Relaxed point defects in WFeSi (F-43m)

Each is one defect in a periodic cell, named by the atoms that it adds and removes. Nearby atoms may have rearranged, and its site needn't be the most stable one. Unless it was free, the lattice is the bulk crystal's, which may come from another functional.

Fe in place of one W atom (Fe17Si16W15, charge +4, atomic moments summing to 2 μB), relaxed in r2SCAN:
48
Lattice="-5.5116 5.5116 -5.5116 5.5116 5.5116 -5.5116 -5.5116 -5.5116 -5.5116" pbc="T T T"
Fe -6.823 4.195 -15.183
W -5.482 2.759 -13.764
W -2.794 5.461 -13.815
Si -2.716 2.72 -13.732
Si -5.524 5.491 -13.697
Fe -6.869 1.395 -12.41
Fe -4.11 4.118 -12.389
W -2.75 8.26 -11.052
W -5.512 0.001 -11.023
Si -2.87 0.04 -10.982
Si -5.517 2.765 -11.009
W -2.748 2.773 -10.987
W -5.515 5.507 -11.026
Si -2.758 5.521 -11.024
Fe 1.217 1.224 -9.796
Fe -6.868 -1.386 -9.629
Fe -4.145 1.396 -9.627
Fe -1.392 4.144 -9.626
Si -5.467 5.547 -8.378
W -5.483 -2.739 -8.263
Si -2.716 -2.71 -8.303
Si -5.518 0.012 -8.256
W -2.747 0.037 -8.253
Si -8.323 2.686 -8.335
W -0.02 2.727 -8.299
W -5.535 2.758 -8.264
Si 0.006 5.509 -8.274
W -2.742 5.552 -8.258
Si -2.783 2.799 -8.224
Fe -4.109 -1.363 -6.906
Fe -6.927 1.377 -6.926
Fe -1.391 1.398 -6.882
Fe 1.375 4.104 -6.921
Fe -6.827 -4.156 -6.831
Fe -4.151 4.206 -6.815
Fe 4.743 4.791 -6.243
W -2.796 -2.79 -5.561
Si -5.524 -2.676 -5.529
W -5.514 0 -5.516
Si -2.758 -0.003 -5.502
Si -5.472 2.648 -5.478
Si 0.007 2.747 -5.513
W -2.742 2.764 -5.471
Si -2.676 5.494 -5.529
Fe -1.415 -1.415 -4.135
Fe -4.108 1.371 -4.109
Fe 1.402 1.404 -4.143
W -2.751 -0.03 -2.763

Fe in place of one W atom (Fe17Si16W15, charge +3, atomic moments summing to 3 μB), loosely relaxed in r2SCAN:
48
Lattice="-5.5116 5.5116 -5.5116 5.5116 5.5116 -5.5116 -5.5116 -5.5116 -5.5116" pbc="T T T"
Fe -6.83 4.175 -15.168
W -5.489 2.753 -13.765
Si -2.726 2.726 -13.744
Si -5.52 5.499 -13.699
Fe -4.116 4.119 -12.392
Fe -1.42 6.889 -12.436
W -8.298 2.719 -11.072
Si -2.866 0.033 -10.988
Si -5.519 2.762 -11.011
W -2.746 2.763 -10.993
W -5.518 5.503 -11.022
Si -2.762 5.518 -11.026
W -2.746 8.266 -11.048
Fe 1.234 1.261 -9.76
Fe -4.151 1.387 -9.637
Fe -1.391 4.142 -9.634
Si -5.469 5.529 -8.37
W -5.489 -2.742 -8.27
Si -2.725 -2.721 -8.297
W -8.296 -0.047 -8.305
Si -5.519 0.01 -8.26
W -2.747 0.03 -8.261
Si 2.69 2.693 -8.33
W -5.549 2.752 -8.272
W -0.046 2.75 -8.274
W -2.742 5.539 -8.259
Si 0.009 5.509 -8.279
Si -2.787 2.781 -8.241
Fe -4.116 -1.367 -6.905
Fe -1.391 1.39 -6.883
Fe 1.371 4.106 -6.917
Fe -4.129 4.16 -6.864
Fe -1.353 6.903 -6.903
Fe -6.83 -4.143 -6.848
Fe 4.851 4.89 -6.135
Si -5.519 -2.675 -5.524
W -5.517 0.003 -5.52
Si -2.761 -0.005 -5.504
Si -5.472 2.654 -5.495
Si 0.01 2.742 -5.512
W -2.743 2.766 -5.485
Si -2.707 5.497 -5.528
W -0.013 5.51 -5.514
Fe -1.42 -1.412 -4.135
Fe -4.115 1.367 -4.115
Fe 1.397 1.398 -4.147
Fe -1.352 4.121 -4.122
W -2.746 -0.024 -2.757

Fe in place of one W atom (Fe17Si16W15, charge +1, atomic moments summing to 3 μB), relaxed in r2SCAN:
48
Lattice="-5.5116 5.5116 -5.5116 5.5116 5.5116 -5.5116 -5.5116 -5.5116 -5.5116" pbc="T T T"
Fe -4.139 4.106 -12.418
W -8.293 2.727 -11.057
Si -5.528 2.745 -11.031
W -2.763 2.729 -11.021
Si -0.019 2.757 -11.03
Si -2.775 5.496 -11.037
W -0.021 5.495 -11.041
Fe -9.692 1.33 -9.694
Fe -4.153 1.367 -9.657
Fe -6.918 4.104 -9.669
Fe -1.406 4.121 -9.652
Fe -1.346 9.662 -9.697
W -8.293 -0.033 -8.297
Si -5.528 -0.01 -8.276
W -2.764 0.003 -8.296
Si -0.019 -0.008 -8.264
W -5.557 2.745 -8.278
W -0.045 2.734 -8.29
Si 2.715 2.72 -8.302
Si -2.796 2.761 -8.261
Si -5.531 5.489 -8.299
W -2.781 5.514 -8.272
Si -0.017 5.491 -8.285
Si 2.759 8.23 -8.258
W 0.001 8.254 -8.288
Fe -4.139 -1.393 -6.918
Fe -6.918 1.355 -6.92
Fe -1.406 1.373 -6.904
Fe -4.179 4.147 -6.878
Fe 1.359 4.11 -6.914
Fe -1.377 6.882 -6.917
Si -2.775 -0.015 -5.526
W -0.02 -0.016 -5.53
Si -5.531 2.724 -5.534
Si -0.017 2.736 -5.531
W -2.781 2.752 -5.51
W 2.748 2.75 -5.546
Fe -5.526 5.495 -5.528
Si -2.77 5.496 -5.527
W -0.024 5.495 -5.528
Si 2.734 5.496 -5.526
Fe 1.373 1.373 -4.154
Fe -4.139 1.359 -4.14
Fe -1.378 4.107 -4.142
W -2.763 -0.034 -2.763
W 0 2.736 -2.77
Si 2.76 2.764 -2.792
Fe -1.346 1.327 -1.362

Fe in place of one W atom (Fe17Si16W15, charge +5, atomic moments summing to 5 μB), loosely relaxed in r2SCAN:
48
Lattice="-5.5116 5.5116 -5.5116 5.5116 5.5116 -5.5116 -5.5116 -5.5116 -5.5116" pbc="T T T"
W -5.456 2.776 -13.762
Si -2.688 2.736 -13.709
Si -5.498 5.515 -13.69
Fe -6.853 1.415 -12.413
Fe -4.086 4.122 -12.375
Fe -1.288 1.303 -12.307
W -8.28 2.737 -11.053
Si -8.178 0.015 -11.009
W -5.506 0.008 -11.015
Si -2.849 0.037 -10.984
Si -5.509 2.78 -11.018
W -2.733 2.762 -10.975
W -5.505 5.516 -11.025
Si -2.742 5.51 -11.013
Si 0.022 8.154 -10.978
Fe -9.752 1.267 -9.755
Fe -1.277 -1.277 -9.729
Fe -6.852 -1.388 -9.612
Fe -4.131 1.395 -9.628
Fe -1.39 4.161 -9.604
Fe -4.105 6.91 -9.633
Si -2.69 -2.689 -8.288
W -8.279 -0.032 -8.287
W -2.736 0.05 -8.26
Si -8.32 2.69 -8.333
W -5.473 2.713 -8.309
W -0.026 2.754 -8.271
Si -0.011 5.52 -8.261
W 2.699 5.545 -8.309
W -5.46 -2.74 -8.245
Si -5.509 0.002 -8.244
Si -2.763 2.815 -8.207
W -2.747 5.566 -8.235
Fe -4.083 -1.35 -6.903
Fe -6.906 1.406 -6.905
Fe -1.391 1.421 -6.863
Fe 1.401 4.122 -6.903
Fe -4.223 4.237 -6.782
Fe -6.712 4.304 -6.733
Si -5.501 -2.672 -5.511
W -5.505 -0.003 -5.507
Si -2.74 0.009 -5.512
W 2.702 2.715 -5.48
W -2.75 2.788 -5.456
Si -0.009 2.76 -5.5
Fe -1.395 -1.393 -4.104
Fe -4.106 1.39 -4.113
Si 0.027 0.049 -2.868

Fe in place of one W atom (Fe17Si16W15, charge -1, atomic moments summing to 3 μB), relaxed in r2SCAN:
48
Lattice="-5.5116 5.5116 -5.5116 5.5116 5.5116 -5.5116 -5.5116 -5.5116 -5.5116" pbc="T T T"
Fe -4.144 4.113 -12.421
W -8.284 2.735 -11.055
Si -5.525 2.741 -11.037
W -2.767 2.732 -11.034
Si -2.772 5.495 -11.04
Si -0.02 8.268 -11.039
Fe -0.026 10.991 -11.01
Fe -9.645 1.369 -9.682
Fe -4.151 1.365 -9.66
Fe -1.4 4.115 -9.656
Fe -4.147 6.875 -9.664
W -8.291 -0.019 -8.297
Si -5.528 -0.014 -8.28
W -2.767 -0.015 -8.294
Si -0.017 -0.016 -8.306
W -5.54 2.747 -8.275
Si -2.783 2.749 -8.271
W -0.023 2.73 -8.294
Si 2.729 2.733 -8.291
W -2.777 5.51 -8.276
Si -0.016 5.495 -8.282
W 2.746 5.487 -8.274
Si 2.751 8.243 -8.27
Si -2.765 8.257 -8.285
W -0.012 8.258 -8.294
Fe -4.148 -1.393 -6.911
Fe -6.909 1.361 -6.915
Fe -1.4 1.367 -6.908
Fe -4.152 4.14 -6.898
Fe 1.359 4.117 -6.911
Fe -1.389 6.872 -6.908
Si -5.526 -2.776 -5.527
W -5.528 -0.013 -5.528
Si -2.772 -0.013 -5.525
W -0.017 -0.016 -5.536
W -2.778 2.748 -5.521
Si -0.019 2.741 -5.528
W 2.739 2.744 -5.537
Si -2.777 5.497 -5.528
W -0.013 5.496 -5.528
Si 2.754 5.496 -5.527
Fe -1.399 -1.399 -4.15
Fe -4.144 1.362 -4.146
Fe -1.394 4.114 -4.149
Fe 4.083 4.094 -4.146
Si -0.017 -0.014 -2.768
W 0.001 2.734 -2.767
Fe -1.38 1.35 -1.384

Fe in place of one Si atom (Fe17Si15W16, charge +2, atomic moments summing to 2.2 μB), loosely relaxed in r2SCAN:
48
Lattice="-5.5116 5.5116 -5.5116 5.5116 5.5116 -5.5116 -5.5116 -5.5116 -5.5116" pbc="T T T"
W -5.508 5.512 -16.522
Si -2.764 2.748 -13.768
Si -5.518 5.503 -13.752
W -2.763 5.456 -13.772
Fe -1.382 1.373 -12.386
Fe -4.145 4.12 -12.387
Fe -1.413 6.914 -12.427
Si -8.263 -0.004 -11.01
Si -5.521 2.731 -11.015
W -2.764 2.747 -11.016
Si -0.007 2.766 -11.015
Si -2.778 5.507 -11.017
W -0.018 5.508 -11.024
Si -0.01 8.278 -11.013
Fe -1.38 -1.377 -9.637
Fe -4.136 1.364 -9.644
Fe 1.399 1.404 -9.603
Fe -6.926 4.091 -9.603
Fe -1.393 4.13 -9.644
Fe -4.149 6.871 -9.637
Fe 1.364 6.883 -9.647
Si -5.521 -0.01 -8.276
W -2.764 -0.008 -8.261
W -5.459 2.747 -8.261
Si -2.764 2.749 -8.257
W -0.069 2.747 -8.261
Fe 2.748 2.747 -8.261
W -2.765 5.503 -8.261
Si -0.008 5.506 -8.276
W 2.746 5.55 -8.261
W -0.009 8.26 -8.262
Fe -4.145 -1.38 -6.888
Fe -1.395 1.364 -6.878
Fe -4.133 4.13 -6.878
Fe 1.395 4.093 -6.915
Fe -1.383 6.874 -6.888
W -2.764 -2.764 -5.551
Si -2.777 -0.012 -5.498
W -0.02 -0.017 -5.499
W -2.765 2.747 -5.505
Si -0.007 2.73 -5.501
W 2.747 2.747 -5.458
W 0.001 5.498 -5.512
Si 2.76 5.5 -5.506
Fe -1.381 4.122 -4.135
Si -0.01 -0.007 -2.728
W -0.009 2.746 -2.749
Si 2.748 2.749 -2.749

Fe in place of one Si atom (Fe17Si15W16, charge -2, atomic moments summing to 2.1 μB), relaxed in r2SCAN:
48
Lattice="-5.5116 5.5116 -5.5116 5.5116 5.5116 -5.5116 -5.5116 -5.5116 -5.5116" pbc="T T T"
Si -5.521 5.499 -13.784
Fe -6.909 1.375 -12.394
Fe -4.139 4.126 -12.4
W -5.546 0.01 -10.998
Si -2.783 -0.003 -11.009
W -8.27 2.741 -10.978
Si -0.009 2.733 -11.017
Si -5.516 2.751 -11.02
W -2.76 2.753 -11.016
Si -2.751 5.511 -11.02
W 0.001 5.493 -11.008
Si -0.004 8.26 -11.005
Fe 1.308 1.307 -9.698
Fe -6.83 4.158 -9.668
Fe -6.909 -1.386 -9.634
Fe -4.131 1.378 -9.63
Fe -1.386 4.127 -9.642
Fe 1.37 6.877 -9.635
W -8.268 0.028 -8.268
Si -5.516 -0.015 -8.257
W -2.76 -0.007 -8.256
W -5.501 2.746 -8.26
Si -2.747 2.748 -8.258
W 0.027 2.75 -8.259
Fe 2.701 2.747 -8.261
W -2.759 5.5 -8.267
W 2.749 5.467 -8.253
W -0.014 8.258 -8.261
Si 2.74 8.259 -8.259
Si -0.008 5.508 -8.247
Fe -4.139 -1.393 -6.882
Fe -1.386 1.367 -6.881
Fe -4.13 4.117 -6.891
Fe 4.115 6.88 -6.889
Fe -6.828 1.337 -6.85
Fe 1.305 4.191 -6.818
Si -2.749 -0.014 -5.494
W 0.002 0.001 -5.516
W -2.759 2.742 -5.509
Si -0.009 2.759 -5.496
W 2.75 2.756 -5.543
Si -2.786 5.501 -5.505
W 5.474 5.484 -5.524
Fe 1.37 1.373 -4.132
Fe 4.115 4.12 -4.131
Si -0.004 0 -2.747
W -0.015 2.747 -2.75
Si 2.74 2.747 -2.749

Fe in place of one Si atom (Fe17Si15W16, charge +3, atomic moments summing to 1.2 μB), loosely relaxed in r2SCAN:
48
Lattice="-5.5116 5.5116 -5.5116 5.5116 5.5116 -5.5116 -5.5116 -5.5116 -5.5116" pbc="T T T"
Si -2.764 2.748 -13.768
W -2.763 5.453 -13.773
Si -5.518 5.503 -13.748
Fe -1.384 1.372 -12.384
Fe -4.144 4.121 -12.385
Fe -1.429 6.929 -12.442
Si -8.262 -0.002 -11.008
W 0.002 0.003 -11.007
Si -5.522 2.727 -11.015
W -2.764 2.747 -11.013
Si -0.006 2.77 -11.015
W -5.53 5.491 -11.008
Si -2.778 5.508 -11.019
W -0.018 5.511 -11.028
Si -0.011 8.282 -11.013
Fe 1.367 6.882 -9.65
Fe -1.383 -1.374 -9.638
Fe -4.132 1.359 -9.649
Fe 1.412 1.416 -9.591
Fe -6.941 4.078 -9.59
Fe -1.396 4.135 -9.649
Fe -4.145 6.868 -9.638
Si -5.522 -0.01 -8.28
W -2.764 -0.006 -8.261
W -5.453 2.748 -8.26
Si -2.764 2.748 -8.257
W -0.075 2.747 -8.26
Fe 2.747 2.747 -8.261
W -2.765 5.501 -8.261
Si -0.007 5.506 -8.28
W 2.746 5.553 -8.262
W -0.009 8.26 -8.261
Fe -4.143 -1.377 -6.888
Fe -1.399 1.36 -6.874
Fe -4.128 4.134 -6.874
Fe 1.412 4.078 -6.93
Fe -1.385 6.872 -6.887
W -2.764 -2.765 -5.553
Si -2.778 -0.014 -5.497
W -2.765 2.747 -5.506
Si -0.007 2.726 -5.5
W 2.747 2.747 -5.455
W 0 5.495 -5.515
Si 2.761 5.5 -5.507
Fe -1.384 4.123 -4.137
Si -0.011 -0.007 -2.724
W -0.009 2.747 -2.748
Si 2.748 2.749 -2.748

Fe in place of one Si atom (Fe17Si15W16, charge +1, atomic moments summing to 3.2 μB), relaxed in r2SCAN:
48
Lattice="-5.5116 5.5116 -5.5116 5.5116 5.5116 -5.5116 -5.5116 -5.5116 -5.5116" pbc="T T T"
Si -2.764 2.747 -13.769
W -2.762 5.479 -13.773
Fe -1.385 1.37 -12.391
Fe -4.143 4.123 -12.392
Si -8.274 -0.003 -11.008
Si -5.518 2.736 -11.017
W -2.764 2.747 -11.019
Si -0.01 2.76 -11.017
Si -2.767 5.509 -11.018
W -0.012 5.502 -11.018
Si -0.007 8.273 -11.011
W -0.005 11.017 -11.016
Fe -1.383 -1.382 -9.639
Fe -4.131 1.362 -9.646
Fe 1.364 1.385 -9.622
Fe -6.891 4.11 -9.622
Fe -1.397 4.132 -9.646
Fe -4.146 6.876 -9.639
Fe 1.366 6.881 -9.643
Si -5.517 -0.011 -8.27
W -2.763 -0.012 -8.261
W -5.455 2.748 -8.261
Si -2.764 2.749 -8.257
W -0.073 2.746 -8.261
Fe 2.747 2.747 -8.26
W -2.765 5.506 -8.261
Si -0.011 5.507 -8.271
W 2.745 5.528 -8.261
W -0.009 8.26 -8.261
Si -0.01 -0.01 -8.246
Fe -4.142 -1.384 -6.886
Fe -6.89 1.385 -6.898
Fe -1.399 1.362 -6.876
Fe -4.129 4.133 -6.876
Fe 1.361 4.11 -6.897
Fe -1.385 6.878 -6.885
W -2.763 -2.765 -5.529
Si -2.767 -0.013 -5.497
W -0.012 -0.011 -5.505
W -2.765 2.747 -5.502
Si -0.011 2.735 -5.498
W 2.747 2.747 -5.479
W -0.005 5.505 -5.505
Si 2.75 5.499 -5.507
Fe -1.383 4.124 -4.13
Si -0.007 -0.005 -2.734
W -0.009 2.746 -2.749
Si 2.748 2.749 -2.749

Fe in place of one Si atom (Fe17Si15W16, charge -1, atomic moments summing to 3.1 μB), relaxed in r2SCAN:
48
Lattice="-5.5116 5.5116 -5.5116 5.5116 5.5116 -5.5116 -5.5116 -5.5116 -5.5116" pbc="T T T"
Si -2.765 2.748 -13.77
Si -5.524 5.495 -13.769
W -2.761 5.503 -13.775
Fe -6.904 1.377 -12.389
Fe -4.138 4.124 -12.396
Si -8.291 -0.004 -11.011
W -5.534 0.004 -11.005
W -8.274 2.746 -10.975
W -2.764 2.749 -11.017
Si -0.007 2.738 -11.014
Si -5.521 2.755 -11.014
W -5.509 5.513 -11.025
Si -2.751 5.509 -11.018
W 0.002 5.492 -11.009
Si -0.009 8.254 -11.011
Fe 1.317 1.334 -9.649
Fe -4.13 1.367 -9.641
Fe -1.396 4.129 -9.643
Fe -6.844 4.157 -9.644
Fe 1.372 6.881 -9.639
Si -5.515 -0.018 -8.262
W -2.764 -0.014 -8.259
W -5.487 2.746 -8.26
Si -2.761 2.748 -8.258
W -0.032 2.75 -8.26
Fe 2.742 2.747 -8.259
W -2.764 5.509 -8.262
Si -0.013 5.514 -8.261
W 2.746 5.505 -8.26
W -0.012 8.259 -8.261
Fe -4.137 -1.395 -6.877
Fe -6.842 1.337 -6.876
Fe -1.396 1.364 -6.88
Fe -4.13 4.128 -6.882
Fe 1.315 4.164 -6.869
Fe 4.12 6.882 -6.884
Si -2.751 -0.013 -5.497
W -2.763 2.746 -5.507
W 2.747 2.749 -5.545
Si -0.007 2.755 -5.501
Si 2.734 5.502 -5.504
W 5.487 5.49 -5.514
Fe 1.373 1.376 -4.137
Fe -1.392 4.123 -4.127
Fe 4.119 4.118 -4.136
Si -0.004 0.002 -2.743
W -0.008 2.746 -2.75
Si 2.746 2.748 -2.748

Si in place of one W atom (Fe16Si17W15, charge +3, atomic moments summing to 0.9 μB), relaxed in r2SCAN:
48
Lattice="-5.5116 5.5116 -5.5116 5.5116 5.5116 -5.5116 -5.5116 -5.5116 -5.5116" pbc="T T T"
W -2.786 5.464 -13.802
Si -5.544 5.472 -13.684
Fe -4.13 4.116 -12.403
Fe -1.413 6.882 -12.433
Si -5.529 2.744 -11.013
W -2.77 2.747 -11.021
W -5.523 5.497 -11.012
Si -2.771 5.509 -11.031
Si -0.016 8.233 -11.026
W -2.753 8.268 -11.025
Fe -9.787 1.176 -9.794
Fe -6.925 4.097 -9.654
Fe -4.129 6.887 -9.658
Fe -1.349 -1.347 -9.649
Fe -4.143 1.376 -9.644
Fe -1.391 4.117 -9.644
Si -5.523 0.003 -8.273
W -2.768 0.016 -8.275
Si -8.301 2.709 -8.307
W -0.023 2.713 -8.305
W -5.511 2.758 -8.263
Si -2.78 2.771 -8.253
W -2.764 5.529 -8.28
Si -0.01 5.489 -8.285
W 2.737 5.505 -8.284
W 0.025 8.247 -8.275
Fe -4.127 -1.397 -6.906
Fe -1.399 1.379 -6.896
Fe 1.361 4.102 -6.918
Fe -1.38 6.891 -6.905
Fe -4.132 4.182 -6.835
Si -5.551 -2.735 -5.552
W -2.792 -2.791 -5.538
W -5.524 -0.011 -5.524
Si -2.776 -0.023 -5.513
W -2.767 2.741 -5.495
Si 0 2.738 -5.529
Si -2.65 5.488 -5.541
W 0.021 5.503 -5.516
Si 2.734 5.511 -5.517
Fe -4.138 1.359 -4.147
Fe -1.38 4.126 -4.143
Si -0.014 0.006 -2.788
Si -2.759 2.736 -2.76
W 0.009 2.751 -2.779
Si 2.769 2.769 -2.781
Fe -1.414 1.389 -1.414
Si -0.262 -0.145 -0.265

One interstitial Fe atom (Fe37Si36W36, charge +2), relaxed in r2SCAN:
109
Lattice="0 -5.5116 11.0232 11.0232 0 5.5116 -5.5116 11.0232 0" pbc="T T T"
Si -2.754 5.513 0.011
Fe 1.374 1.382 1.38
Fe -1.377 4.136 1.377
Si -0.003 0.003 2.741
W 2.763 -0.002 2.748
W -2.754 5.517 2.75
Si -2.748 8.262 2.749
W 0.005 2.759 2.755
Si 2.755 2.757 2.753
Si -0.001 5.513 2.754
W 0.003 8.266 2.757
Si 0.001 11.02 2.757
Fe 1.396 -1.396 4.114
Fe 4.13 1.378 4.133
Fe 1.384 4.143 4.125
Fe -1.375 6.887 4.138
Fe 4.135 6.894 4.13
Fe 1.378 9.647 4.133
Fe -1.377 1.38 4.161
W 0.065 -0.065 5.447
Si 2.769 0.002 5.513
W 5.515 -0.003 5.512
Si 8.267 -0.003 5.509
W 11.019 0.004 5.515
Si 5.504 2.747 5.517
W 8.267 2.747 5.516
Si 0.03 2.787 5.479
W 2.755 2.757 5.506
Si -2.754 5.525 5.515
W 0.006 5.511 5.509
Si 2.755 5.513 5.509
W 5.504 5.51 5.515
W -2.747 8.261 5.511
Si 0.001 8.269 5.511
W 2.757 8.266 5.511
Si 5.508 8.268 5.51
Fe 4.131 -1.373 6.89
Fe -1.379 1.38 6.888
Fe 1.349 1.379 6.889
Fe 6.894 1.377 6.893
Fe -1.378 4.107 6.89
Fe 4.127 4.133 6.889
Fe -4.134 6.891 6.891
Fe 1.375 6.89 6.887
Fe 6.891 6.892 6.884
Fe 4.131 9.65 6.89
W 0.004 -2.758 8.272
Si 2.756 -2.756 8.267
Si 0.029 -0.032 8.297
W 2.756 -0.005 8.271
Si 5.51 -0.001 8.265
W 8.265 -0.006 8.268
Si -2.788 2.787 8.298
W 0.067 2.82 8.333
Si 2.767 2.751 8.264
W 5.507 2.754 8.262
Si 8.272 2.752 8.254
W -2.758 5.511 8.272
Si -0.004 5.525 8.264
W 2.762 5.519 8.269
Si 5.505 5.516 8.262
W -0.003 8.264 8.263
Si 2.753 8.267 8.264
W 5.514 8.262 8.259
Fe 6.882 -1.383 9.639
Fe -1.378 1.38 9.615
Fe 4.133 1.378 9.645
Fe 6.872 4.154 9.627
Fe -1.38 6.888 9.642
Fe 4.132 6.897 9.648
Fe 1.385 -1.383 9.652
Fe -4.142 4.144 9.652
Fe 1.396 4.153 9.663
Si -0.001 -2.757 11.023
W 2.76 -2.761 11.027
Si 5.508 -2.756 11.021
W 8.265 -2.755 11.022
W 0.005 -0.004 11.022
Si 2.756 -0.001 11.023
W 5.513 -0.005 11.02
Si 8.237 -0.03 10.991
W -2.758 2.76 11.022
Si -0.005 2.752 11.036
W 2.762 2.755 11.031
Si 5.498 2.75 11.026
W 8.204 2.821 10.959
Si -2.758 5.513 11.023
W 0.002 5.518 11.031
Si 2.76 5.516 11.03
W 5.506 5.516 11.024
Si 5.51 8.255 11.026
Fe 6.889 -4.128 12.402
Fe 4.135 -1.373 12.399
Fe 9.645 -1.348 12.402
Fe 1.375 1.379 12.397
Fe 6.917 1.38 12.4
Fe -1.376 4.135 12.396
Fe 4.136 4.13 12.403
W 5.505 -2.764 13.78
Si 8.269 -2.771 13.776
W 8.203 -0.066 13.843
W 2.76 0.004 13.774
Si 5.496 0.002 13.775
Si 2.753 2.755 13.78
W 5.512 2.759 13.783
W 2.757 5.509 13.781
Si 5.508 5.512 13.779
Fe 9.645 -4.129 15.154
Fe 6.87 -1.396 15.174

One interstitial Si atom (Fe36Si37W36, charge +4), relaxed in r2SCAN:
109
Lattice="0 -5.5116 11.0232 11.0232 0 5.5116 -5.5116 11.0232 0" pbc="T T T"
Fe 1.38 1.38 1.437
Fe -1.393 4.15 1.363
Si -0.068 -0.067 2.685
W 2.831 -0.073 2.683
W -0.067 2.825 2.687
Si 2.823 2.825 2.69
W -2.762 5.512 2.759
Si -0.001 5.531 2.758
Si -2.754 8.247 2.755
W 0.012 8.264 2.761
Fe 1.378 -1.317 4.133
Fe -1.319 1.378 4.132
Si 1.384 1.371 4.131
Fe 4.074 1.379 4.134
Fe 1.377 4.08 4.136
Fe -1.379 6.891 4.141
Fe 4.13 6.89 4.13
Fe 1.376 9.655 4.137
W 5.522 -0.004 5.513
Si 8.271 0.001 5.506
Si 5.53 2.754 5.513
W 8.266 2.751 5.504
Si -2.761 5.506 5.509
W -0.001 5.519 5.515
Si 2.755 5.533 5.512
W 5.518 5.518 5.509
W -2.753 8.257 5.513
Si 0.002 8.271 5.511
W 2.753 8.264 5.506
Si 5.511 8.266 5.506
W -0.069 -0.073 5.583
Si 2.823 -0.069 5.58
Si -0.067 2.819 5.577
W 2.825 2.825 5.583
Fe 1.378 1.379 6.833
Fe 4.144 -1.387 6.9
Fe 6.889 1.371 6.889
Fe -1.39 4.145 6.899
Fe 4.148 4.149 6.905
Fe -4.13 6.894 6.882
Fe 1.373 6.888 6.885
Fe 6.887 6.895 6.894
Fe 4.122 9.635 6.877
W 0.006 -2.767 8.271
Si 2.755 -2.759 8.263
Si 0 -0.003 8.288
W 2.759 -0.004 8.278
Si 5.508 -0.002 8.269
W 8.26 -0.006 8.266
W 5.515 2.75 8.276
Si -2.761 2.754 8.267
W 0 2.758 8.276
Si 2.753 2.754 8.29
Si 8.248 2.75 8.265
W -2.76 5.514 8.268
Si -0.003 5.514 8.269
W 2.753 5.518 8.275
Si 5.516 5.509 8.275
W 0.005 8.261 8.272
Si 2.752 8.266 8.265
W 5.51 8.256 8.266
Fe 1.386 -1.376 9.647
Fe 6.893 -1.372 9.64
Fe -1.373 1.382 9.641
Fe 4.127 1.376 9.642
Fe -4.137 4.139 9.646
Fe 1.376 4.134 9.641
Fe 6.892 4.124 9.648
Fe -1.383 6.895 9.648
Fe 4.135 6.894 9.643
Si 0.002 -2.757 11.004
W 2.761 -2.756 11.015
Si 5.513 -2.755 11.019
W 8.261 -2.765 11.021
W 0.005 0.006 11.021
Si 2.754 0.004 11.028
W 5.515 0.004 11.019
Si 8.247 -0.003 11.023
W -2.755 2.749 11.015
Si 0.008 2.751 11.024
W 2.758 2.756 11.028
Si 5.504 2.752 11.024
W 8.258 2.754 11.026
Si -2.755 5.511 11.001
W 0.009 5.512 11.017
Si 2.757 5.509 11.024
W 5.511 5.505 11.023
Si 5.51 8.245 11.021
Fe 6.887 -4.13 12.402
Fe 4.145 -1.365 12.39
Fe 9.632 -1.392 12.416
Fe 1.382 1.377 12.411
Fe 6.891 1.382 12.395
Fe -1.36 4.12 12.387
Fe 4.133 4.136 12.399
W 5.522 -2.755 13.776
Si 8.268 -2.764 13.782
W 2.762 0.01 13.78
Si 5.514 0.004 13.778
W 8.262 -0.001 13.784
Si 2.758 2.764 13.78
W 5.512 2.756 13.777
Si 0.024 5.513 13.778
W 2.763 5.51 13.778
Si 5.513 5.509 13.771
Fe 9.656 -4.136 15.159
Fe 6.885 -1.382 15.154
Si 8.263 0.003 16.53
W 5.513 5.505 16.525
